Relaxed crystal structures

AgIn2AsS2 (Cc), relaxed in r2SCAN+rVV10:
{"group": "Cc", "cell": {"a": 7.148, "b": 12.563, "c": 7.2, "beta": 108.47}, "sites": [["Ag", "4a", 0, 0.0839, 0], ["In", "4a", 0.0298, 0.4206, 0.0139], ["In", "4a", 0.02, 0.7476, 0.0212], ["As", "4a", 0.3784, 0.0828, 0.1377], ["S", "4a", 0.3963, 0.4133, 0.1299], ["S", "4a", 0.3979, 0.754, 0.1434]]}

Ag3BiSe4 (C2/m), relaxed in r2SCAN+rVV10:
{"group": "C2/m", "cell": {"a": 11.016, "b": 7.987, "c": 4.13, "beta": 90.61}, "sites": [["Ag", "2a", 0, 0, 0], ["Ag", "4f", 0.25, 0.25, 0.5], ["Bi", "2b", 0, 0.5, 0], ["Se", "4h", 0, 0.2412, 0.5], ["Se", "4i", 0.2405, 0, 0.8987]]}

Ag3BiSe4 (I-42m), relaxed in r2SCAN+rVV10:
{"group": "I-42m", "cell": {"a": 6.071, "c": 12.058}, "sites": [["Bi", "2a", 0, 0, 0], ["Ag", "2b", 0, 0, 0.5], ["Ag", "4d", 0, 0.5, 0.25], ["Se", "8i", 0.2571, 0.2571, 0.1294]]}
